Relaxed structures: I4/mmm In(101) on P63/mmc Ta2AlC(0001)

13 cells of In(101) on 16 of Ta2AlC(0001), with [2-1-2] along [11-20]; the film is strained by +2.9% and +2.3% in the plane and −4.4% along its normal. The learned potential PET-MAD placed the film on the substrate, for up to three pairs of terminations. DFT then relaxed up to 6 Å on each side of the interface, with the rest of the substrate held and the rest of the film rigid, and the same atoms of each slab alone.

The interface (Al32C32In65Ta64), relaxed in r2SCAN+rVV10:
193
Lattice="12.2714 0 0 -6.1357 10.6273 0 0 0 38.4" pbc="T T F"
Al 0 1.766 6.962
Al 3.068 1.766 6.962
Al 6.136 1.766 6.962
Al 9.204 1.766 6.962
Al -1.534 4.423 6.962
Al 1.534 4.423 6.962
Al 4.602 4.423 6.962
Al 7.67 4.423 6.962
Al -3.067 7.079 6.962
Al 0 7.079 6.962
Al 3.068 7.079 6.962
Al 6.136 7.079 6.962
Al -4.601 9.736 6.962
Al -1.534 9.736 6.962
Al 1.534 9.736 6.962
Al 4.602 9.736 6.962
Ta 1.533 0.887 9.187
Ta 4.6 0.887 9.187
Ta 7.668 0.887 9.187
Ta 10.736 0.887 9.187
Ta -0.002 3.543 9.187
Ta 3.066 3.543 9.187
Ta 6.134 3.543 9.187
Ta 9.202 3.543 9.187
Ta -1.535 6.2 9.187
Ta 1.532 6.2 9.187
Ta 4.6 6.2 9.187
Ta 7.668 6.2 9.187
Ta -3.069 8.857 9.187
Ta -0.002 8.857 9.187
Ta 3.066 8.857 9.187
Ta 6.134 8.857 9.187
C 0.001 0 10.439
C 3.069 0 10.439
C 6.136 0 10.439
C 9.204 0 10.439
C -1.533 2.657 10.439
C 1.535 2.657 10.439
C 4.602 2.657 10.439
C 7.67 2.657 10.439
C -3.067 5.314 10.439
C 0.001 5.314 10.439
C 3.069 5.314 10.439
C 6.136 5.314 10.439
C -4.601 7.97 10.439
C -1.533 7.97 10.439
C 1.535 7.97 10.439
C 4.603 7.97 10.439
Ta 0 1.771 11.707
Ta 3.068 1.771 11.707
Ta 6.136 1.771 11.707
Ta 9.204 1.771 11.707
Ta -1.534 4.428 11.707
Ta 1.534 4.428 11.707
Ta 4.602 4.428 11.707
Ta 7.67 4.428 11.707
Ta -3.068 7.085 11.707
Ta 0 7.085 11.707
Ta 3.068 7.085 11.707
Ta 6.136 7.085 11.707
Ta -4.602 9.742 11.707
Ta -1.534 9.742 11.707
Ta 1.534 9.742 11.707
Ta 4.602 9.742 11.707
Al 1.534 0.886 13.926
Al 4.602 0.886 13.926
Al 7.67 0.886 13.926
Al 10.738 0.886 13.926
Al 0 3.542 13.926
Al 3.068 3.542 13.926
Al 6.136 3.542 13.926
Al 9.204 3.542 13.926
Al -1.534 6.199 13.926
Al 1.534 6.199 13.926
Al 4.602 6.199 13.926
Al 7.67 6.199 13.926
Al -3.068 8.856 13.926
Al 0 8.856 13.926
Al 3.068 8.856 13.926
Al 6.136 8.856 13.926
Ta -1.551 4.422 16.14
Ta 1.529 4.42 16.134
Ta 4.607 4.417 16.14
Ta -0.007 7.088 16.132
Ta 3.071 7.085 16.135
Ta 1.535 9.753 16.141
Ta -0.005 1.76 16.165
Ta 3.063 1.754 16.163
Ta 6.135 1.767 16.164
Ta 9.197 1.774 16.163
Ta 7.663 4.425 16.165
Ta -3.083 7.092 16.163
Ta 6.14 7.09 16.165
Ta -4.606 9.742 16.183
Ta -1.545 9.745 16.164
Ta 4.61 9.748 16.166
C 4.592 2.644 17.413
C -1.534 2.659 17.419
C 1.529 2.656 17.419
C -3.075 5.324 17.416
C 0.009 5.323 17.368
C 3.052 5.313 17.371
C 6.128 5.315 17.417
C -1.532 7.97 17.417
C 1.539 7.955 17.37
C 4.598 7.966 17.421
C -0.001 10.618 17.422
C 3.078 10.626 17.416
C 0.002 0 17.455
C 7.665 2.654 17.461
C 7.665 7.97 17.453
C -3.069 10.621 17.453
Ta 6.106 3.543 18.649
Ta -0.009 3.574 18.611
Ta 3.072 3.554 18.611
Ta -1.52 6.187 18.607
Ta 1.533 6.198 18.649
Ta 4.575 6.174 18.613
Ta 0.033 8.84 18.613
Ta 3.051 8.853 18.616
Ta 1.537 0.9 18.686
Ta 4.617 0.881 18.677
Ta 7.682 0.862 18.656
Ta 10.73 0.903 18.677
Ta 9.212 3.562 18.653
Ta 7.658 6.185 18.675
Ta -3.052 8.841 18.679
Ta 6.12 8.849 18.685
In -0.143 5.233 21.027
In 3.21 5.207 21.03
In 1.543 8.1 21.034
In 6.159 1.732 21.091
In 9.226 1.828 21.099
In 3.086 2.034 21.076
In 0.009 2.064 21.062
In 7.633 4.43 21.089
In -2.848 6.913 21.061
In 5.871 6.961 21.059
In -1.298 9.58 21.055
In -4.608 9.737 21.084
In 4.359 9.656 21.073
In 10.635 0.011 23.841
In 7.353 0.73 23.75
In 3.988 1.431 23.828
In 9.553 3.288 23.759
In 6.174 3.952 23.751
In 8.533 6.453 23.829
In 0.662 2.37 23.888
In 2.939 4.808 23.886
In -0.391 5.684 23.871
In 5.323 7.308 23.897
In 2.16 8.183 23.857
In -1.217 8.834 23.875
In -4.523 9.706 23.959
In 5.28 0.237 26.413
In 1.977 1.054 26.413
In 10.944 1.872 26.413
In 7.64 2.689 26.413
In 4.337 3.507 26.413
In 1.033 4.324 26.413
In -2.271 5.142 26.413
In 6.697 5.959 26.413
In 3.393 6.777 26.413
In 0.089 7.594 26.413
In -3.215 8.412 26.413
In 5.752 9.229 26.413
In 2.449 10.046 26.413
In 0.113 0.513 28.936
In 9.081 1.331 28.936
In 5.777 2.148 28.936
In 2.473 2.966 28.936
In -0.831 3.783 28.936
In 8.137 4.601 28.936
In 4.833 5.418 28.936
In 1.529 6.236 28.936
In -1.775 7.053 28.936
In 7.193 7.871 28.936
In 3.889 8.688 28.936
In 0.585 9.506 28.936
In -2.719 10.323 28.936
In 7.2 0.794 31.571
In 3.896 1.612 31.571
In 0.592 2.429 31.571
In 9.56 3.247 31.571
In 6.256 4.064 31.571
In 2.952 4.882 31.571
In -0.352 5.699 31.571
In -3.656 6.517 31.571
In 5.312 7.334 31.571
In 2.008 8.152 31.571
In -1.296 8.969 31.571
In -4.6 9.787 31.571
In 4.368 10.604 31.571

The strained slab of I4/mmm In(101) alone (In65), relaxed in r2SCAN+rVV10:
65
Lattice="12.2714 0 0 -6.1357 10.6273 0 0 0 24" pbc="T T F"
In 0.124 0.439 6.846
In 5.79 2.072 6.844
In -0.805 3.702 6.846
In 8.152 4.525 6.847
In 4.845 5.341 6.849
In -1.753 6.97 6.844
In 7.211 7.791 6.846
In 3.91 8.611 6.85
In 0.595 9.428 6.85
In -2.702 10.24 6.846
In 9.092 1.254 6.85
In 2.487 2.883 6.857
In 1.547 6.165 6.853
In 7.194 0.702 9.478
In 3.899 1.503 9.479
In 0.596 2.326 9.483
In 9.571 3.152 9.478
In 6.262 3.965 9.481
In 2.964 4.78 9.483
In -0.338 5.598 9.481
In -3.652 6.42 9.48
In 5.319 7.238 9.481
In 2.015 8.065 9.489
In -1.296 8.862 9.478
In -4.601 9.692 9.478
In 4.369 10.508 9.484
In 5.311 0.163 11.997
In 2.007 0.98 11.997
In 10.975 1.798 11.997
In 7.671 2.615 11.997
In 4.367 3.433 11.997
In 1.063 4.25 11.997
In -2.24 5.067 11.997
In 6.727 5.885 11.997
In 3.423 6.702 11.997
In 0.119 7.52 11.997
In -3.184 8.337 11.997
In 5.783 9.155 11.997
In 2.479 9.972 11.997
In 0.144 0.439 14.521
In 9.111 1.257 14.521
In 5.807 2.074 14.521
In 2.504 2.892 14.521
In -0.8 3.709 14.521
In 8.167 4.527 14.521
In 4.863 5.344 14.521
In 1.56 6.162 14.521
In -1.744 6.979 14.521
In 7.223 7.797 14.521
In 3.919 8.614 14.521
In 0.616 9.432 14.521
In -2.688 10.249 14.521
In 7.231 0.72 17.156
In 3.927 1.538 17.156
In 0.623 2.355 17.156
In 9.59 3.173 17.156
In 6.287 3.99 17.156
In 2.983 4.808 17.156
In -0.321 5.625 17.156
In -3.625 6.443 17.156
In 5.343 7.26 17.156
In 2.039 8.078 17.156
In -1.265 8.895 17.156
In -4.569 9.713 17.156
In 4.399 10.53 17.156
